Relaxed structures from a DFT study of the reaction Si2H6(g) → SiH3* + SiH3* (dissociative adsorption) at the two atoms of one dimer (bare Si and bare Si) on otherwise H-covered Si(001)-2×1, with one Ga atom just under the site

They can include metastable forms and reference structures, such as a clean host or a free molecule. Learned potentials proposed many of the starting structures, and made any amorphous part.

A slab (GaH52Si113, net moment 1 μB), relaxed in r2SCAN+rVV10 with the first 64 atoms held:
166
Lattice="15.3748 0 0 0 15.3748 0 0 0 27.5" pbc="T T F"
H 1.922 0.789 6
H 5.766 0.789 6
H 9.609 0.789 6
H 13.453 0.789 6
H 1.922 3.055 6
H 5.766 3.055 6
H 9.609 3.055 6
H 13.453 3.055 6
H 1.922 4.633 6
H 5.766 4.633 6
H 9.609 4.633 6
H 13.453 4.633 6
H 1.922 6.899 6
H 5.766 6.899 6
H 9.609 6.899 6
H 13.453 6.899 6
H 1.922 8.476 6
H 5.766 8.476 6
H 9.609 8.476 6
H 13.453 8.476 6
H 1.922 10.742 6
H 5.766 10.742 6
H 9.609 10.742 6
H 13.453 10.742 6
H 1.922 12.32 6
H 5.766 12.32 6
H 9.609 12.32 6
H 13.453 12.32 6
H 1.922 14.586 6
H 5.766 14.586 6
H 9.609 14.586 6
H 13.453 14.586 6
Si 1.922 1.922 6.968
Si 5.766 1.922 6.968
Si 9.609 1.922 6.968
Si 13.453 1.922 6.968
Si 1.922 5.766 6.968
Si 5.766 5.766 6.968
Si 9.609 5.766 6.968
Si 13.453 5.766 6.968
Si 1.922 9.609 6.968
Si 5.766 9.609 6.968
Si 9.609 9.609 6.968
Si 13.453 9.609 6.968
Si 1.922 13.453 6.968
Si 5.766 13.453 6.968
Si 9.609 13.453 6.968
Si 13.453 13.453 6.968
Si 0 1.922 8.327
Si 3.844 1.922 8.327
Si 7.687 1.922 8.327
Si 11.531 1.922 8.327
Si 0 5.766 8.327
Si 3.844 5.766 8.327
Si 7.687 5.766 8.327
Si 11.531 5.766 8.327
Si 0 9.609 8.327
Si 3.844 9.609 8.327
Si 7.687 9.609 8.327
Si 11.531 9.609 8.327
Si 0 13.453 8.327
Si 3.844 13.453 8.327
Si 7.687 13.453 8.327
Si 11.531 13.453 8.327
Si 3.883 0 9.686
Si 7.656 0.001 9.685
Si 11.565 -0.001 9.681
Si 15.348 -0.001 9.681
Si 3.87 3.839 9.681
Si 7.647 3.848 9.697
Si 11.541 3.848 9.697
Si 15.334 3.842 9.681
Si 3.878 7.688 9.682
Si 7.657 7.684 9.694
Si 11.563 7.686 9.681
Si 15.342 7.687 9.682
Si 3.878 11.531 9.68
Si 7.654 11.531 9.68
Si 11.574 11.533 9.674
Si 15.351 11.532 9.68
Si 9.62 11.553 10.938
Si 9.612 0.015 10.957
Si 1.913 3.839 10.953
Si 9.592 3.878 10.999
Si 1.921 7.684 10.955
Si 9.621 7.674 10.968
Si 1.928 11.529 10.959
Si 1.927 15.373 10.957
Si 5.771 0.005 11.135
Si 5.746 3.845 11.128
Si 13.444 3.838 11.12
Si 5.758 7.665 11.129
Si 13.453 7.681 11.12
Si 5.764 11.53 11.122
Si 13.463 11.537 11.113
Si 13.459 15.37 11.115
Si 9.643 9.621 12.238
Si 1.925 1.919 12.273
Si 9.611 1.931 12.282
Si 1.887 5.76 12.268
Si 1.932 9.605 12.272
Si 1.929 13.451 12.274
Si 9.616 13.462 12.267
Si 9.576 5.807 12.36
Si 5.78 1.927 12.543
Si 13.458 1.91 12.515
Si 5.713 5.751 12.535
Si 13.451 5.758 12.523
Si 5.759 9.6 12.51
Si 13.479 9.614 12.503
Si 5.769 13.449 12.527
Si 13.463 13.452 12.519
Si 3.69 5.752 13.749
Si 7.812 9.65 13.709
Si 11.462 9.632 13.74
Si 0.106 1.912 13.759
Si 3.737 1.92 13.769
Si 7.817 1.892 13.793
Si 11.438 1.907 13.759
Si 11.447 5.726 13.779
Si 0.089 5.758 13.765
Si 0.117 9.611 13.761
Si 3.74 9.602 13.775
Si 7.803 13.437 13.762
Si 0.115 13.45 13.766
Si 3.74 13.451 13.77
Si 11.433 13.456 13.755
Ga 7.658 5.63 13.911
Si 8.514 7.671 14.725
Si 10.872 7.698 14.909
Si 3.127 -0.001 14.988
Si 0.693 3.834 14.982
Si 3.097 3.837 14.983
Si 10.858 3.802 15.016
Si 0.696 7.683 14.979
Si 3.1 7.674 14.972
Si 0.721 11.529 14.986
Si 3.13 11.528 14.988
Si 8.436 11.525 14.969
Si 10.839 11.536 14.976
Si 8.416 15.341 14.986
Si 0.719 15.372 14.986
Si 10.824 15.366 14.984
Si 8.461 3.734 15.099
H 5.996 9.124 16.317
H 0.153 3.831 16.375
H 3.618 3.839 16.383
H 11.466 3.799 16.381
H 5.618 5.502 16.438
H 0.166 7.692 16.376
H 3.617 7.668 16.377
H 0.184 11.525 16.38
H 3.663 11.527 16.385
H 7.886 11.48 16.359
H 11.37 11.528 16.371
H 7.885 15.338 16.382
H 0.181 15.37 16.379
H 3.659 15.372 16.383
H 11.367 15.359 16.375
H 8.015 3.576 16.517
H 8.183 8.128 16.509
Si 6.827 8.31 17.234
Si 5.99 6.181 17.7
H 7.044 5.417 18.411
H 7.186 9.101 18.439
H 4.802 6.326 18.578

A slab (GaH52Si113, net moment 1 μB), relaxed in r2SCAN+rVV10 with the first 64 atoms held:
166
Lattice="15.3748 0 0 0 15.3748 0 0 0 27.5" pbc="T T F"
H 1.922 0.789 6
H 5.766 0.789 6
H 9.609 0.789 6
H 13.453 0.789 6
H 1.922 3.055 6
H 5.766 3.055 6
H 9.609 3.055 6
H 13.453 3.055 6
H 1.922 4.633 6
H 5.766 4.633 6
H 9.609 4.633 6
H 13.453 4.633 6
H 1.922 6.899 6
H 5.766 6.899 6
H 9.609 6.899 6
H 13.453 6.899 6
H 1.922 8.476 6
H 5.766 8.476 6
H 9.609 8.476 6
H 13.453 8.476 6
H 1.922 10.742 6
H 5.766 10.742 6
H 9.609 10.742 6
H 13.453 10.742 6
H 1.922 12.32 6
H 5.766 12.32 6
H 9.609 12.32 6
H 13.453 12.32 6
H 1.922 14.586 6
H 5.766 14.586 6
H 9.609 14.586 6
H 13.453 14.586 6
Si 1.922 1.922 6.968
Si 5.766 1.922 6.968
Si 9.609 1.922 6.968
Si 13.453 1.922 6.968
Si 1.922 5.766 6.968
Si 5.766 5.766 6.968
Si 9.609 5.766 6.968
Si 13.453 5.766 6.968
Si 1.922 9.609 6.968
Si 5.766 9.609 6.968
Si 9.609 9.609 6.968
Si 13.453 9.609 6.968
Si 1.922 13.453 6.968
Si 5.766 13.453 6.968
Si 9.609 13.453 6.968
Si 13.453 13.453 6.968
Si 0 1.922 8.327
Si 3.844 1.922 8.327
Si 7.687 1.922 8.327
Si 11.531 1.922 8.327
Si 0 5.766 8.327
Si 3.844 5.766 8.327
Si 7.687 5.766 8.327
Si 11.531 5.766 8.327
Si 0 9.609 8.327
Si 3.844 9.609 8.327
Si 7.687 9.609 8.327
Si 11.531 9.609 8.327
Si 0 13.453 8.327
Si 3.844 13.453 8.327
Si 7.687 13.453 8.327
Si 11.531 13.453 8.327
Si 3.883 0 9.687
Si 7.655 0.001 9.684
Si 11.566 0 9.682
Si 15.349 0 9.681
Si 3.869 3.838 9.679
Si 7.649 3.847 9.695
Si 11.547 3.847 9.694
Si 15.335 3.842 9.681
Si 3.877 7.689 9.682
Si 7.658 7.686 9.694
Si 11.563 7.688 9.684
Si 15.341 7.688 9.682
Si 3.878 11.531 9.681
Si 7.654 11.53 9.682
Si 11.571 11.531 9.679
Si 15.35 11.532 9.68
Si 9.615 11.544 10.947
Si 1.927 0 10.958
Si 9.611 0.014 10.954
Si 1.914 3.84 10.953
Si 9.598 3.87 10.99
Si 1.919 7.686 10.954
Si 9.62 7.672 10.972
Si 1.927 11.531 10.959
Si 5.771 0.005 11.135
Si 13.461 0 11.115
Si 5.746 3.843 11.123
Si 13.447 3.84 11.122
Si 5.759 7.669 11.128
Si 13.453 7.681 11.123
Si 5.765 11.532 11.122
Si 13.463 11.535 11.115
Si 1.927 1.922 12.274
Si 9.613 1.929 12.281
Si 1.886 5.763 12.265
Si 9.578 5.793 12.347
Si 1.929 9.607 12.271
Si 9.636 9.612 12.259
Si 1.928 13.453 12.273
Si 9.611 13.462 12.263
Si 5.78 1.927 12.54
Si 13.461 1.914 12.519
Si 5.711 5.751 12.523
Si 13.454 5.759 12.528
Si 5.756 9.603 12.515
Si 13.479 9.613 12.508
Si 5.769 13.449 12.528
Si 13.467 13.455 12.514
Si 3.692 5.758 13.739
Si 7.799 9.659 13.738
Si 11.434 13.464 13.74
Si 0.111 1.918 13.763
Si 3.74 1.924 13.77
Si 7.817 1.894 13.79
Si 11.439 1.911 13.761
Si 11.444 5.727 13.777
Si 0.094 5.761 13.77
Si 0.119 9.61 13.765
Si 3.736 9.605 13.773
Si 11.464 9.63 13.754
Si 7.804 13.441 13.764
Si 0.115 13.453 13.766
Si 3.739 13.453 13.77
Ga 7.66 5.622 13.883
Si 8.491 7.659 14.724
Si 10.855 7.692 14.911
Si 0.721 -0.001 14.986
Si 3.129 0.001 14.987
Si 0.707 3.838 14.987
Si 3.113 3.846 14.982
Si 10.85 3.806 15.017
Si 0.71 7.685 14.984
Si 3.117 7.674 14.976
Si 0.721 11.531 14.985
Si 3.128 11.53 14.987
Si 8.442 11.538 14.985
Si 10.848 11.55 14.968
Si 8.418 15.345 14.985
Si 10.825 15.367 14.981
Si 8.451 3.739 15.095
H 0.166 3.834 16.379
H 11.456 3.806 16.382
H 3.653 3.863 16.375
H 0.174 7.694 16.379
H 3.658 7.664 16.37
H 7.982 8.145 16.406
H 0.183 11.529 16.379
H 3.661 11.529 16.383
H 7.902 11.501 16.379
H 11.402 11.578 16.353
H 7.887 15.341 16.382
H 0.183 15.371 16.379
H 3.661 15.372 16.383
H 11.371 15.352 16.371
H 7.998 3.586 16.512
H 8.701 6.06 17.434
Si 8.428 7.482 17.736
H 10.465 9.891 17.731
H 7.188 7.595 18.547
H 11.47 7.832 18.557
Si 10.259 8.685 18.565
H 9.947 9.093 19.959

A slab (GaH52Si113, net moment 1 μB), relaxed in r2SCAN+rVV10 with the first 64 atoms held:
166
Lattice="15.3748 0 0 0 15.3748 0 0 0 27.5" pbc="T T F"
H 1.922 0.789 6
H 5.766 0.789 6
H 9.609 0.789 6
H 13.453 0.789 6
H 1.922 3.055 6
H 5.766 3.055 6
H 9.609 3.055 6
H 13.453 3.055 6
H 1.922 4.633 6
H 5.766 4.633 6
H 9.609 4.633 6
H 13.453 4.633 6
H 1.922 6.899 6
H 5.766 6.899 6
H 9.609 6.899 6
H 13.453 6.899 6
H 1.922 8.476 6
H 5.766 8.476 6
H 9.609 8.476 6
H 13.453 8.476 6
H 1.922 10.742 6
H 5.766 10.742 6
H 9.609 10.742 6
H 13.453 10.742 6
H 1.922 12.32 6
H 5.766 12.32 6
H 9.609 12.32 6
H 13.453 12.32 6
H 1.922 14.586 6
H 5.766 14.586 6
H 9.609 14.586 6
H 13.453 14.586 6
Si 1.922 1.922 6.968
Si 5.766 1.922 6.968
Si 9.609 1.922 6.968
Si 13.453 1.922 6.968
Si 1.922 5.766 6.968
Si 5.766 5.766 6.968
Si 9.609 5.766 6.968
Si 13.453 5.766 6.968
Si 1.922 9.609 6.968
Si 5.766 9.609 6.968
Si 9.609 9.609 6.968
Si 13.453 9.609 6.968
Si 1.922 13.453 6.968
Si 5.766 13.453 6.968
Si 9.609 13.453 6.968
Si 13.453 13.453 6.968
Si 0 1.922 8.327
Si 3.844 1.922 8.327
Si 7.687 1.922 8.327
Si 11.531 1.922 8.327
Si 0 5.766 8.327
Si 3.844 5.766 8.327
Si 7.687 5.766 8.327
Si 11.531 5.766 8.327
Si 0 9.609 8.327
Si 3.844 9.609 8.327
Si 7.687 9.609 8.327
Si 11.531 9.609 8.327
Si 0 13.453 8.327
Si 3.844 13.453 8.327
Si 7.687 13.453 8.327
Si 11.531 13.453 8.327
Si 3.882 0.001 9.686
Si 7.656 0.001 9.685
Si 11.567 0 9.682
Si 15.349 -0.001 9.682
Si 3.868 3.838 9.679
Si 7.648 3.848 9.696
Si 11.543 3.848 9.697
Si 15.334 3.842 9.682
Si 3.876 7.689 9.681
Si 7.658 7.685 9.694
Si 11.564 7.687 9.683
Si 15.341 7.688 9.682
Si 3.878 11.531 9.68
Si 7.654 11.53 9.681
Si 11.574 11.532 9.676
Si 15.351 11.532 9.68
Si 9.618 11.548 10.942
Si 1.927 -0.001 10.959
Si 9.613 0.016 10.956
Si 1.913 3.839 10.953
Si 9.593 3.876 10.996
Si 1.919 7.685 10.954
Si 9.621 7.674 10.97
Si 1.928 11.53 10.96
Si 5.771 0.006 11.133
Si 5.745 3.842 11.123
Si 13.445 3.839 11.123
Si 5.758 7.667 11.126
Si 13.453 7.681 11.123
Si 5.764 11.529 11.121
Si 13.463 11.536 11.115
Si 13.46 15.372 11.117
Si 9.638 9.618 12.248
Si 1.927 1.921 12.275
Si 9.611 1.93 12.283
Si 1.885 5.762 12.265
Si 1.931 9.606 12.273
Si 1.929 13.452 12.274
Si 9.619 13.463 12.263
Si 9.581 5.804 12.356
Si 5.78 1.927 12.542
Si 13.46 1.913 12.519
Si 5.71 5.75 12.522
Si 13.453 5.758 12.528
Si 5.758 9.6 12.512
Si 13.479 9.614 12.508
Si 5.767 13.449 12.522
Si 13.465 13.452 12.52
Si 3.691 5.756 13.739
Si 7.805 9.642 13.723
Si 11.46 9.629 13.747
Si 0.111 1.916 13.763
Si 3.74 1.923 13.77
Si 7.816 1.891 13.794
Si 11.438 1.91 13.761
Si 11.447 5.727 13.782
Si 0.093 5.759 13.769
Si 0.119 9.61 13.765
Si 3.74 9.601 13.775
Si 7.803 13.442 13.75
Si 0.117 13.451 13.767
Si 3.741 13.452 13.77
Si 11.434 13.458 13.754
Ga 7.654 5.617 13.89
Si 8.501 7.649 14.719
Si 10.861 7.696 14.913
Si 0.721 -0.001 14.987
Si 3.129 0.001 14.988
Si 0.706 3.837 14.987
Si 3.112 3.844 14.983
Si 10.852 3.804 15.018
Si 0.706 7.683 14.983
Si 3.112 7.672 14.976
Si 0.724 11.53 14.988
Si 3.133 11.528 14.988
Si 8.434 11.533 14.958
Si 10.838 11.538 14.977
Si 8.416 15.339 14.984
Si 10.823 15.367 14.984
Si 8.455 3.736 15.099
H 7.87 11.523 16.345
H 0.166 3.833 16.379
H 11.46 3.8 16.383
H 3.653 3.863 16.375
H 0.173 7.692 16.378
H 3.642 7.658 16.373
H 0.188 11.527 16.382
H 3.669 11.528 16.383
H 11.365 11.535 16.374
H 7.881 15.33 16.379
H 0.185 15.37 16.38
H 3.662 15.372 16.383
H 11.365 15.357 16.376
H 8.002 3.594 16.517
H 8.129 7.918 16.506
H 6.088 9.219 16.452
Si 7.028 8.557 17.385
H 6.381 7.385 18.023
H 9.455 10.372 18.264
Si 8.159 9.98 18.866
H 7.33 11.181 19.131
H 8.4 9.245 20.132

A slab (GaH52Si113, net moment 1 μB), relaxed in r2SCAN+rVV10 with the first 64 atoms held:
166
Lattice="15.3748 0 0 0 15.3748 0 0 0 27.5" pbc="T T F"
H 1.922 0.789 6
H 5.766 0.789 6
H 9.609 0.789 6
H 13.453 0.789 6
H 1.922 3.055 6
H 5.766 3.055 6
H 9.609 3.055 6
H 13.453 3.055 6
H 1.922 4.633 6
H 5.766 4.633 6
H 9.609 4.633 6
H 13.453 4.633 6
H 1.922 6.899 6
H 5.766 6.899 6
H 9.609 6.899 6
H 13.453 6.899 6
H 1.922 8.476 6
H 5.766 8.476 6
H 9.609 8.476 6
H 13.453 8.476 6
H 1.922 10.742 6
H 5.766 10.742 6
H 9.609 10.742 6
H 13.453 10.742 6
H 1.922 12.32 6
H 5.766 12.32 6
H 9.609 12.32 6
H 13.453 12.32 6
H 1.922 14.586 6
H 5.766 14.586 6
H 9.609 14.586 6
H 13.453 14.586 6
Si 1.922 1.922 6.968
Si 5.766 1.922 6.968
Si 9.609 1.922 6.968
Si 13.453 1.922 6.968
Si 1.922 5.766 6.968
Si 5.766 5.766 6.968
Si 9.609 5.766 6.968
Si 13.453 5.766 6.968
Si 1.922 9.609 6.968
Si 5.766 9.609 6.968
Si 9.609 9.609 6.968
Si 13.453 9.609 6.968
Si 1.922 13.453 6.968
Si 5.766 13.453 6.968
Si 9.609 13.453 6.968
Si 13.453 13.453 6.968
Si 0 1.922 8.327
Si 3.844 1.922 8.327
Si 7.687 1.922 8.327
Si 11.531 1.922 8.327
Si 0 5.766 8.327
Si 3.844 5.766 8.327
Si 7.687 5.766 8.327
Si 11.531 5.766 8.327
Si 0 9.609 8.327
Si 3.844 9.609 8.327
Si 7.687 9.609 8.327
Si 11.531 9.609 8.327
Si 0 13.453 8.327
Si 3.844 13.453 8.327
Si 7.687 13.453 8.327
Si 11.531 13.453 8.327
Si 3.883 0 9.686
Si 7.657 0.002 9.686
Si 11.568 0 9.684
Si 15.348 -0.001 9.683
Si 3.868 3.838 9.678
Si 7.643 3.847 9.688
Si 15.336 3.841 9.681
Si 11.558 3.851 9.695
Si 3.876 7.689 9.68
Si 7.651 7.687 9.686
Si 11.575 7.686 9.684
Si 15.343 7.687 9.682
Si 3.885 11.53 9.684
Si 7.659 11.531 9.683
Si 11.576 11.533 9.679
Si 15.353 11.532 9.681
Si 9.621 11.543 10.946
Si 9.614 0.009 10.959
Si 1.915 3.837 10.955
Si 9.583 3.86 10.986
Si 1.922 7.685 10.956
Si 9.609 7.699 10.961
Si 1.931 11.528 10.958
Si 1.928 15.372 10.959
Si 5.772 0 11.133
Si 5.746 3.834 11.12
Si 13.452 3.84 11.129
Si 5.757 7.671 11.124
Si 13.458 7.683 11.132
Si 5.774 11.522 11.129
Si 13.466 11.535 11.118
Si 13.461 15.373 11.122
Si 1.929 1.918 12.275
Si 9.616 1.927 12.285
Si 1.904 5.76 12.265
Si 9.658 5.804 12.29
Si 1.938 9.606 12.274
Si 9.641 9.629 12.263
Si 1.931 13.45 12.274
Si 9.618 13.457 12.268
Si 5.782 1.922 12.541
Si 13.461 1.915 12.527
Si 5.748 5.752 12.511
Si 13.46 5.756 12.533
Si 5.783 9.594 12.528
Si 13.478 9.615 12.517
Si 5.773 13.445 12.528
Si 13.464 13.452 12.525
Si 3.718 5.753 13.741
Si 0.116 1.917 13.767
Si 3.742 1.918 13.769
Si 7.817 1.897 13.789
Si 11.437 1.923 13.768
Si 0.109 5.759 13.772
Si 11.445 5.757 13.789
Si 0.125 9.607 13.765
Si 3.751 9.601 13.77
Si 7.831 9.589 13.75
Si 11.458 9.622 13.753
Si 0.119 13.449 13.767
Si 3.743 13.448 13.769
Si 7.807 13.427 13.761
Si 11.432 13.456 13.76
Ga 7.715 5.677 13.869
Si 0.721 3.837 14.989
Si 3.129 3.842 14.982
Si 10.837 3.825 15.019
Si 0.728 7.683 14.982
Si 3.133 7.673 14.974
Si 8.514 7.707 14.973
Si 10.899 7.706 14.998
Si 0.729 11.527 14.988
Si 3.138 11.524 14.988
Si 8.431 11.511 14.979
Si 10.837 11.533 14.984
Si 8.415 15.339 14.986
Si 0.725 15.37 14.988
Si 3.133 15.37 14.988
Si 10.821 15.372 14.985
Si 8.436 3.757 15.1
H 0.183 3.836 16.382
H 11.449 3.825 16.382
H 3.67 3.856 16.374
H 0.211 7.69 16.381
H 3.656 7.66 16.371
H 0.191 11.525 16.381
H 3.672 11.528 16.382
H 7.888 11.504 16.37
H 11.375 11.544 16.376
H 7.881 15.339 16.38
H 0.188 15.369 16.381
H 3.667 15.37 16.382
H 11.364 15.369 16.376
H 7.977 3.576 16.509
Si 7.63 7.648 17.139
H 6.154 7.822 17.082
H 13.179 7.409 17.194
Si 11.718 7.682 17.186
H 7.934 6.343 17.782
H 11.47 8.986 17.854
H 11.032 6.614 17.96
H 8.205 8.734 17.979

A slab (GaH52Si113, net moment 1 μB), relaxed in r2SCAN+rVV10 with the first 64 atoms held:
166
Lattice="15.3748 0 0 0 15.3748 0 0 0 27.5" pbc="T T F"
H 1.922 0.789 6
H 5.766 0.789 6
H 9.609 0.789 6
H 13.453 0.789 6
H 1.922 3.055 6
H 5.766 3.055 6
H 9.609 3.055 6
H 13.453 3.055 6
H 1.922 4.633 6
H 5.766 4.633 6
H 9.609 4.633 6
H 13.453 4.633 6
H 1.922 6.899 6
H 5.766 6.899 6
H 9.609 6.899 6
H 13.453 6.899 6
H 1.922 8.476 6
H 5.766 8.476 6
H 9.609 8.476 6
H 13.453 8.476 6
H 1.922 10.742 6
H 5.766 10.742 6
H 9.609 10.742 6
H 13.453 10.742 6
H 1.922 12.32 6
H 5.766 12.32 6
H 9.609 12.32 6
H 13.453 12.32 6
H 1.922 14.586 6
H 5.766 14.586 6
H 9.609 14.586 6
H 13.453 14.586 6
Si 1.922 1.922 6.968
Si 5.766 1.922 6.968
Si 9.609 1.922 6.968
Si 13.453 1.922 6.968
Si 1.922 5.766 6.968
Si 5.766 5.766 6.968
Si 9.609 5.766 6.968
Si 13.453 5.766 6.968
Si 1.922 9.609 6.968
Si 5.766 9.609 6.968
Si 9.609 9.609 6.968
Si 13.453 9.609 6.968
Si 1.922 13.453 6.968
Si 5.766 13.453 6.968
Si 9.609 13.453 6.968
Si 13.453 13.453 6.968
Si 0 1.922 8.327
Si 3.844 1.922 8.327
Si 7.687 1.922 8.327
Si 11.531 1.922 8.327
Si 0 5.766 8.327
Si 3.844 5.766 8.327
Si 7.687 5.766 8.327
Si 11.531 5.766 8.327
Si 0 9.609 8.327
Si 3.844 9.609 8.327
Si 7.687 9.609 8.327
Si 11.531 9.609 8.327
Si 0 13.453 8.327
Si 3.844 13.453 8.327
Si 7.687 13.453 8.327
Si 11.531 13.453 8.327
Si 3.883 0 9.687
Si 7.657 0.002 9.687
Si 11.568 0 9.685
Si 15.348 -0.001 9.683
Si 3.868 3.838 9.677
Si 7.644 3.847 9.689
Si 11.558 3.849 9.694
Si 15.337 3.841 9.681
Si 3.876 7.689 9.679
Si 7.651 7.686 9.687
Si 11.575 7.687 9.683
Si 15.343 7.687 9.682
Si 3.883 11.529 9.684
Si 7.657 11.532 9.682
Si 11.574 11.532 9.679
Si 15.352 11.532 9.681
Si 9.619 11.545 10.945
Si 9.614 0.01 10.959
Si 1.916 3.838 10.955
Si 9.584 3.859 10.987
Si 1.922 7.685 10.956
Si 9.611 7.699 10.958
Si 1.93 11.528 10.959
Si 1.928 15.372 10.959
Si 5.773 0 11.133
Si 5.746 3.834 11.12
Si 13.453 3.84 11.128
Si 5.756 7.671 11.123
Si 13.458 7.682 11.131
Si 5.773 11.522 11.129
Si 13.465 11.534 11.118
Si 13.46 15.372 11.122
Si 1.929 1.919 12.275
Si 9.615 1.926 12.287
Si 1.906 5.76 12.266
Si 9.667 5.808 12.291
Si 1.934 9.605 12.274
Si 9.634 9.629 12.259
Si 1.93 13.45 12.274
Si 9.618 13.457 12.269
Si 5.782 1.922 12.541
Si 13.461 1.914 12.527
Si 5.743 5.753 12.511
Si 13.462 5.756 12.533
Si 5.778 9.593 12.526
Si 13.476 9.614 12.516
Si 5.773 13.445 12.528
Si 13.463 13.451 12.525
Si 3.718 5.754 13.744
Si 7.825 9.587 13.75
Si 11.452 9.623 13.745
Si 0.116 1.917 13.767
Si 3.742 1.918 13.77
Si 7.817 1.894 13.791
Si 11.437 1.923 13.769
Ga 7.723 5.663 13.843
Si 0.11 5.758 13.77
Si 11.453 5.757 13.795
Si 0.122 9.607 13.768
Si 3.747 9.601 13.769
Si 0.118 13.449 13.767
Si 3.742 13.448 13.769
Si 7.807 13.424 13.762
Si 11.432 13.455 13.761
Si 0.721 3.837 14.989
Si 3.129 3.842 14.984
Si 10.84 3.823 15.021
Si 0.726 7.682 14.983
Si 3.131 7.674 14.976
Si 8.518 7.698 14.954
Si 10.901 7.71 14.997
Si 0.727 11.527 14.988
Si 3.135 11.525 14.988
Si 8.43 11.507 14.98
Si 10.836 11.531 14.981
Si 8.415 15.337 14.987
Si 0.724 15.37 14.988
Si 3.132 15.371 14.988
Si 10.821 15.371 14.986
Si 8.44 3.757 15.097
H 0.182 3.837 16.381
H 11.449 3.817 16.385
H 3.67 3.856 16.376
H 0.206 7.683 16.382
H 3.657 7.667 16.372
H 0.19 11.526 16.382
H 3.671 11.527 16.382
H 7.889 11.502 16.372
H 11.377 11.531 16.373
H 7.881 15.338 16.382
H 0.188 15.369 16.381
H 3.667 15.37 16.382
H 11.363 15.368 16.377
H 7.971 3.593 16.506
H 6.183 7.006 16.986
Si 7.597 7.452 17.094
Si 11.709 7.806 17.188
H 13.154 8.156 17.195
H 8.366 6.415 17.832
H 11.53 6.498 17.871
H 7.639 8.721 17.869
H 10.965 8.845 17.947
